Relaxed structures: P-4m2 AlInAs2(100) [zincblende (110)] on Cmce Ba2PdF6(100)

3 cells of AlInAs2(100) on 2 of Ba2PdF6(100), with [001] along [001]; the film is strained by +4.1% and −1.1% in the plane and −1.4% along its normal. The learned potential PET-MAD placed the film on the substrate, for up to three pairs of terminations. DFT then relaxed up to 6 Å on each side of the interface, with the rest of the substrate held and the rest of the film rigid, and the same atoms of each slab alone.

The interface (18 Al, 36 As, 24 Ba, 72 F, 18 In and 12 Pd atoms), relaxed in r2SCAN+rVV10:
180
Lattice="6.1398 0 0 0 12.2819 0 0 0 64" pbc="T T F"
F 1.495 1.486 7.448
F 1.495 7.627 7.448
F 4.655 4.646 7.453
F 4.655 10.786 7.453
Ba 0.005 3.067 8.671
Ba 3.072 6.137 8.67
Ba 0.005 9.208 8.671
Ba 3.072 12.278 8.67
F 5.14 1 10.017
F 1.003 5.145 10.012
F 5.14 7.141 10.017
F 1.003 11.286 10.012
F 2.086 2.078 10.075
F 4.071 4.059 10.081
F 2.086 8.219 10.075
F 4.071 10.2 10.081
Pd 0.001 0 11.426
Pd 0.001 6.141 11.426
Pd 3.074 3.068 11.455
Pd 3.074 9.209 11.455
F 5.154 0.982 12.841
F 2.084 2.089 12.841
F 4.056 4.052 12.841
F 0.986 5.159 12.841
F 5.154 7.123 12.841
F 2.084 8.23 12.841
F 4.056 10.193 12.841
F 0.986 11.3 12.841
Ba 3.07 0 14.17
Ba 0 3.071 14.17
Ba 3.07 6.141 14.17
Ba 0 9.211 14.17
F 1.535 1.502 15.7
F 4.605 1.568 15.7
F 1.535 4.573 15.7
F 4.605 4.639 15.7
F 1.535 7.643 15.7
F 4.605 7.709 15.7
F 1.535 10.714 15.7
F 4.605 10.78 15.7
Ba 0 0 17.229
Ba 3.07 3.071 17.229
Ba 0 6.141 17.229
Ba 3.07 9.211 17.229
F 4.056 0.982 18.558
F 0.986 2.089 18.558
F 5.154 4.052 18.558
F 2.084 5.159 18.558
F 4.056 7.123 18.558
F 0.986 8.23 18.558
F 5.154 10.193 18.558
F 2.084 11.3 18.558
Pd 3.07 0 19.962
Pd 0 3.071 19.962
Pd 3.07 6.141 19.962
Pd 0 9.211 19.962
F 4.056 0.982 21.366
F 0.986 2.089 21.366
F 5.154 4.052 21.366
F 2.084 5.159 21.366
F 4.056 7.123 21.366
F 0.986 8.23 21.366
F 5.154 10.193 21.366
F 2.084 11.3 21.366
Ba 0 0 22.695
Ba 3.07 3.071 22.695
Ba 0 6.141 22.695
Ba 3.07 9.211 22.695
F 1.535 1.502 24.224
F 4.605 1.568 24.224
F 1.535 4.573 24.224
F 4.605 4.639 24.224
F 1.535 7.643 24.224
F 4.605 7.709 24.224
F 1.535 10.714 24.224
F 4.605 10.78 24.224
Ba 3.07 0 25.754
Ba 0 3.071 25.754
Ba 3.07 6.141 25.754
Ba 0 9.211 25.754
F 3.928 3.881 26.876
F 5.189 7.095 27.019
F 3.949 10.087 27.047
F 5.173 0.96 27.142
F 1.003 5.101 27.121
F 1.94 1.977 27.196
F 1.984 8.129 27.204
F 0.981 11.252 27.155
Pd 3.061 3.04 28.431
Pd 0.022 6.167 28.47
Pd 2.973 9.211 28.543
Pd 0.036 0 28.575
F 4.283 4 29.639
F 5.235 7.322 29.805
F 0.922 5.162 29.923
F 4.027 10.268 29.869
F 5.318 1.102 30.006
F 2.091 2.323 30.005
F 0.944 11.251 30.049
F 1.981 8.362 30.061
Ba 3.181 6.058 30.779
Ba 3.104 0.172 30.899
Ba 5.927 9.24 31.381
Ba 0.043 3.202 31.476
F 4.785 4.979 32.271
F 4.06 2.234 32.609
F 4.266 7.528 32.766
F 4.202 10.925 32.778
As 1.675 0.701 33.814
As 2.001 4.875 33.75
As 1.79 8.936 33.919
Al 3.16 2.687 34.065
Al 3.299 7.01 34.163
Al 3.123 10.967 34.202
In 0.301 4.833 35.773
In 0.194 0.725 35.963
As 4.732 2.802 35.972
In 0.219 8.943 35.991
As 4.777 6.859 36.084
As 4.686 10.973 36.088
As 1.876 0.752 38.014
Al 3.305 2.804 38.012
As 1.847 4.817 37.974
Al 3.283 6.844 38.047
As 1.887 8.912 38.043
Al 3.261 10.975 38.075
In 0.225 0.731 40.073
As 4.705 2.781 40.073
In 0.225 4.825 40.073
As 4.705 6.875 40.073
In 0.225 8.919 40.073
As 4.705 10.969 40.073
As 1.895 0.728 42.113
Al 3.296 2.777 42.115
As 1.895 4.822 42.113
Al 3.296 6.871 42.115
As 1.895 8.916 42.113
Al 3.296 10.965 42.115
In 0.225 0.731 44.155
As 4.705 2.781 44.156
In 0.225 4.825 44.155
As 4.705 6.875 44.156
In 0.225 8.919 44.155
As 4.705 10.969 44.156
As 1.895 0.728 46.196
Al 3.296 2.777 46.197
As 1.895 4.822 46.196
Al 3.296 6.871 46.197
As 1.895 8.916 46.196
Al 3.296 10.965 46.197
In 0.225 0.731 48.238
As 4.705 2.781 48.238
In 0.225 4.825 48.238
As 4.705 6.875 48.238
In 0.225 8.919 48.238
As 4.705 10.969 48.238
As 1.895 0.728 50.279
Al 3.296 2.777 50.28
As 1.895 4.822 50.279
Al 3.296 6.871 50.28
As 1.895 8.916 50.279
Al 3.296 10.965 50.28
In 0.213 0.731 52.293
As 4.678 2.779 52.333
In 0.213 4.825 52.293
As 4.678 6.873 52.333
In 0.213 8.919 52.293
As 4.678 10.967 52.333
As 1.893 0.728 54.369
Al 3.296 2.775 54.426
As 1.893 4.822 54.369
Al 3.296 6.869 54.426
As 1.893 8.916 54.369
Al 3.296 10.963 54.426
In 5.922 0.726 55.89
In 5.922 4.82 55.89
In 5.922 8.914 55.89
As 4.518 2.772 56.56
As 4.518 6.866 56.56
As 4.518 10.96 56.56

The strained slab of P-4m2 AlInAs2(100) [zincblende (110)] alone (18 Al, 36 As and 18 In atoms), relaxed in r2SCAN+rVV10:
72
Lattice="6.1398 0 0 0 12.2819 0 0 0 36" pbc="T T F"
As 1.768 0.717 6.55
As 1.768 4.811 6.55
As 1.768 8.905 6.55
Al 2.875 2.764 7.311
Al 2.875 6.858 7.311
Al 2.875 10.952 7.311
In 0.247 0.717 8.73
In 0.246 4.811 8.73
In 0.246 8.905 8.731
As 4.729 2.764 8.897
As 4.729 6.858 8.897
As 4.729 10.952 8.898
As 1.855 0.718 10.866
Al 3.278 2.765 10.925
As 1.855 4.812 10.866
Al 3.278 6.859 10.925
As 1.855 8.906 10.866
Al 3.278 10.953 10.925
In 0.219 0.715 12.941
As 4.699 2.765 12.941
In 0.219 4.809 12.941
As 4.699 6.859 12.941
In 0.219 8.903 12.941
As 4.699 10.953 12.941
As 1.889 0.712 14.981
Al 3.29 2.761 14.983
As 1.889 4.806 14.981
Al 3.29 6.855 14.983
As 1.889 8.9 14.981
Al 3.29 10.949 14.983
In 0.219 0.715 17.023
As 4.699 2.765 17.024
In 0.219 4.809 17.023
As 4.699 6.859 17.024
In 0.219 8.903 17.023
As 4.699 10.953 17.024
As 1.889 0.712 19.064
Al 3.29 2.761 19.066
As 1.889 4.806 19.064
Al 3.29 6.855 19.066
As 1.889 8.9 19.064
Al 3.29 10.949 19.066
In 0.219 0.715 21.106
As 4.699 2.765 21.107
In 0.219 4.809 21.106
As 4.699 6.859 21.107
In 0.219 8.903 21.106
As 4.699 10.953 21.107
As 1.889 0.712 23.147
Al 3.29 2.761 23.148
As 1.889 4.806 23.147
Al 3.29 6.855 23.148
As 1.889 8.9 23.147
Al 3.29 10.949 23.148
In 0.207 0.715 25.161
As 4.672 2.762 25.201
In 0.207 4.809 25.161
As 4.672 6.856 25.201
In 0.207 8.903 25.161
As 4.672 10.95 25.201
As 1.887 0.711 27.237
As 1.887 4.805 27.237
As 1.887 8.899 27.237
Al 3.29 2.758 27.295
Al 3.29 6.852 27.295
Al 3.29 10.946 27.295
In 5.916 0.709 28.758
In 5.916 4.803 28.758
In 5.916 8.897 28.758
As 4.512 2.755 29.428
As 4.512 6.849 29.428
As 4.512 10.943 29.428

The interface (18 Al, 36 As, 24 Ba, 72 F, 18 In and 12 Pd atoms), relaxed in r2SCAN+rVV10:
180
Lattice="6.1398 0 0 0 12.2819 0 0 0 64" pbc="T T F"
F 1.495 1.486 7.348
F 1.495 7.627 7.348
F 4.655 4.646 7.352
F 4.655 10.786 7.352
Ba 0.005 3.067 8.571
Ba 3.072 6.137 8.57
Ba 0.005 9.208 8.571
Ba 3.072 12.278 8.57
F 5.14 1 9.917
F 1.003 5.145 9.911
F 5.14 7.141 9.917
F 1.003 11.286 9.911
F 2.086 2.078 9.974
F 4.071 4.059 9.98
F 2.086 8.219 9.974
F 4.071 10.2 9.98
Pd 0.001 0 11.325
Pd 0.001 6.141 11.325
Pd 3.074 3.068 11.355
Pd 3.074 9.209 11.355
F 5.154 0.982 12.74
F 2.084 2.089 12.74
F 4.056 4.052 12.74
F 0.986 5.159 12.74
F 5.154 7.123 12.74
F 2.084 8.23 12.74
F 4.056 10.193 12.74
F 0.986 11.3 12.74
Ba 3.07 0 14.07
Ba 0 3.071 14.07
Ba 3.07 6.141 14.07
Ba 0 9.211 14.07
F 1.535 1.502 15.599
F 4.605 1.568 15.599
F 1.535 4.573 15.599
F 4.605 4.639 15.599
F 1.535 7.643 15.599
F 4.605 7.709 15.599
F 1.535 10.714 15.599
F 4.605 10.78 15.599
Ba 0 0 17.128
Ba 3.07 3.071 17.128
Ba 0 6.141 17.128
Ba 3.07 9.211 17.128
F 4.056 0.982 18.458
F 0.986 2.089 18.458
F 5.154 4.052 18.458
F 2.084 5.159 18.458
F 4.056 7.123 18.458
F 0.986 8.23 18.458
F 5.154 10.193 18.458
F 2.084 11.3 18.458
Pd 3.07 0 19.862
Pd 0 3.071 19.862
Pd 3.07 6.141 19.862
Pd 0 9.211 19.862
F 4.056 0.982 21.265
F 0.986 2.089 21.265
F 5.154 4.052 21.265
F 2.084 5.159 21.265
F 4.056 7.123 21.265
F 0.986 8.23 21.265
F 5.154 10.193 21.265
F 2.084 11.3 21.265
Ba 0 0 22.595
Ba 3.07 3.071 22.595
Ba 0 6.141 22.595
Ba 3.07 9.211 22.595
F 1.535 1.502 24.124
F 4.605 1.568 24.124
F 1.535 4.573 24.124
F 4.605 4.639 24.124
F 1.535 7.643 24.124
F 4.605 7.709 24.124
F 1.535 10.714 24.124
F 4.605 10.78 24.124
Ba 3.07 0 25.653
Ba 0 3.071 25.653
Ba 3.07 6.141 25.653
Ba 0 9.211 25.653
F 2.208 8.361 26.829
F 0.87 11.473 26.792
F 2.159 2.166 26.944
F 0.82 5.337 26.872
F 5.028 1.088 27.124
F 4.093 4.145 27.075
F 5.008 7.281 27.123
F 4.149 10.317 27.119
Pd 0 0.008 28.359
Pd 3.115 3.072 28.425
Pd 6.027 6.178 28.408
Pd 3.087 9.217 28.375
F 2.056 8.061 29.61
F 1.213 11.299 29.564
F 0.965 5.077 29.651
F 2.209 1.928 29.758
F 5.173 0.712 29.941
F 3.985 4.044 29.933
F 3.902 10.113 29.946
F 5.079 7.014 29.953
Ba 0.055 2.92 30.835
Ba 0.08 9.311 30.794
Ba 2.833 6.103 31.227
Ba 3.073 12.219 31.369
F 1.156 1.172 32.36
F 1.221 7.719 32.412
F 1.339 4.364 32.475
F 1.301 10.818 32.455
As 4.698 1.991 33.822
As 4.688 10.12 33.799
As 4.726 6.042 33.955
In 0.197 12.183 33.997
In 0.155 4.019 34.32
In 0.13 8.088 34.295
Al 3.445 1.949 35.92
Al 3.441 10.171 35.906
As 2.017 12.202 35.9
Al 3.432 6.056 36.007
As 2.049 8.117 36.024
As 2.053 3.997 36.058
As 4.825 1.942 38.01
In 0.345 8.128 38.045
As 4.822 10.171 38.001
In 0.38 12.197 37.989
In 0.333 3.993 38.059
As 4.845 6.064 38.052
Al 3.427 1.966 40.066
As 2.025 4.011 40.064
Al 3.427 6.06 40.066
As 2.025 8.105 40.064
Al 3.427 10.154 40.066
As 2.025 12.199 40.064
As 4.835 1.97 42.106
In 0.356 4.014 42.106
As 4.835 6.064 42.106
In 0.356 8.108 42.106
As 4.835 10.158 42.106
In 0.356 12.202 42.106
Al 3.427 1.966 44.148
As 2.025 4.011 44.147
Al 3.427 6.06 44.148
As 2.025 8.105 44.147
Al 3.427 10.154 44.148
As 2.025 12.199 44.147
As 4.835 1.97 46.189
In 0.356 4.014 46.188
As 4.835 6.064 46.189
In 0.356 8.108 46.188
As 4.835 10.158 46.189
In 0.356 12.202 46.188
Al 3.427 1.966 48.231
As 2.025 4.011 48.229
Al 3.427 6.06 48.231
As 2.025 8.105 48.229
Al 3.427 10.154 48.231
As 2.025 12.199 48.229
As 4.835 1.97 50.272
In 0.356 4.014 50.271
As 4.835 6.064 50.272
In 0.356 8.108 50.271
As 4.835 10.158 50.272
In 0.356 12.202 50.271
Al 3.411 1.972 52.288
As 1.998 4.019 52.338
Al 3.411 6.066 52.288
As 1.998 8.113 52.338
Al 3.411 10.16 52.288
As 1.998 12.207 52.338
As 4.862 1.968 54.306
As 4.862 6.062 54.306
As 4.862 10.156 54.306
In 0.382 4.015 54.47
In 0.382 8.109 54.47
In 0.382 12.203 54.47
Al 3.03 1.971 55.911
Al 3.03 6.065 55.911
Al 3.03 10.159 55.911
As 1.915 4.015 56.643
As 1.915 8.109 56.643
As 1.915 12.203 56.643

The strained slab of P-4m2 AlInAs2(100) [zincblende (110)] alone (18 Al, 36 As and 18 In atoms), relaxed in r2SCAN+rVV10:
72
Lattice="6.1398 0 0 0 12.2819 0 0 0 36" pbc="T T F"
As 4.647 1.955 6.57
As 4.647 6.05 6.569
As 4.648 10.143 6.57
In 6.052 4.004 7.24
In 6.053 8.097 7.238
In 6.054 12.192 7.239
Al 3.426 1.959 8.705
Al 3.426 6.052 8.705
Al 3.427 10.146 8.705
As 2.021 4.005 8.761
As 2.021 8.099 8.76
As 2.022 12.193 8.76
As 4.809 1.962 10.801
In 0.345 4.009 10.838
As 4.809 6.057 10.801
In 0.345 8.103 10.838
As 4.809 10.151 10.801
In 0.346 12.197 10.837
Al 3.428 1.961 12.853
As 2.026 4.006 12.851
Al 3.428 6.055 12.853
As 2.026 8.1 12.851
Al 3.428 10.149 12.853
As 2.026 12.194 12.851
As 4.836 1.965 14.894
In 0.357 4.009 14.893
As 4.836 6.059 14.894
In 0.357 8.103 14.893
As 4.836 10.153 14.894
In 0.357 12.197 14.893
Al 3.428 1.961 16.936
As 2.026 4.006 16.934
Al 3.428 6.055 16.936
As 2.026 8.1 16.934
Al 3.428 10.149 16.936
As 2.026 12.194 16.934
As 4.836 1.965 18.977
In 0.357 4.009 18.976
As 4.836 6.059 18.977
In 0.357 8.103 18.976
As 4.836 10.153 18.977
In 0.357 12.197 18.976
Al 3.428 1.961 21.018
As 2.026 4.006 21.017
Al 3.428 6.055 21.018
As 2.026 8.1 21.017
Al 3.428 10.149 21.018
As 2.026 12.194 21.017
As 4.836 1.965 23.059
In 0.357 4.009 23.059
As 4.836 6.059 23.059
In 0.357 8.103 23.059
As 4.836 10.153 23.059
In 0.357 12.197 23.059
Al 3.412 1.967 25.075
As 1.999 4.014 25.126
Al 3.412 6.061 25.075
As 1.999 8.108 25.126
Al 3.412 10.155 25.075
As 1.999 12.202 25.126
As 4.862 1.963 27.094
As 4.862 6.057 27.094
As 4.862 10.151 27.094
In 0.383 4.01 27.257
In 0.383 8.104 27.257
In 0.383 12.198 27.257
Al 3.03 1.966 28.698
Al 3.03 6.06 28.698
Al 3.03 10.154 28.698
As 1.915 4.01 29.43
As 1.915 8.104 29.43
As 1.915 12.198 29.43
